Relaxed point defects in MoWS4 (P-6m2)

Each is one defect in a periodic cell, named by the atoms that it adds and removes. Nearby atoms may have rearranged, and its site needn't be the most stable one. Unless it was free, the lattice is the bulk crystal's, which may come from another functional.

One interstitial H atom (HMo9S36W9, charge +1), loosely relaxed in r2SCAN+rVV10:
55
Lattice="9.5203 0 0 4.7602 8.2449 0 0 0 12.4368" pbc="T T T"
Mo 1.588 2.741 0.003
Mo 4.723 2.715 0.001
Mo 6.314 5.471 -0.001
Mo 12.653 5.471 -0.001
S 9.481 1.796 1.447
S 9.485 7.302 1.546
S 3.154 1.804 1.556
S 6.3 1.803 1.555
S 4.728 4.556 1.554
S 7.894 4.568 1.559
S 11.079 4.568 1.557
S 6.322 7.292 1.558
S 12.652 7.294 1.554
H 9.468 1.746 2.808
S 0.012 0.021 4.663
S 3.185 0.012 4.661
S 6.358 0.012 4.661
S 1.596 2.76 4.665
S 4.771 2.76 4.658
S 7.949 2.76 4.664
S 3.183 5.509 4.657
S 6.359 5.51 4.657
S 9.532 5.509 4.662
W 1.597 0.924 6.223
W 4.768 0.925 6.218
W 7.938 0.924 6.222
W 3.183 3.674 6.215
W 6.352 3.673 6.215
W 9.528 3.674 6.223
W 4.767 6.419 6.213
W 7.94 6.42 6.218
W 11.115 6.42 6.218
S 0.011 0.009 7.776
S 3.187 0.01 7.777
S 6.357 0.01 7.777
S 1.601 2.761 7.777
S 4.772 2.762 7.774
S 7.942 2.761 7.777
S 3.188 5.507 7.774
S 6.355 5.507 7.773
S 9.532 5.51 7.777
S 3.145 1.811 10.875
S 6.305 1.809 10.872
S 9.486 1.809 10.913
S 4.727 4.557 10.883
S 7.893 4.562 10.873
S 11.078 4.559 10.876
S 6.317 7.295 10.87
S 9.484 7.302 10.88
S 12.655 7.297 10.87
Mo 7.855 2.743 12.435
Mo 9.482 5.462 12.433
Mo 4.723 8.167 12.43
Mo 7.892 8.218 12.431
Mo 11.071 8.217 12.43
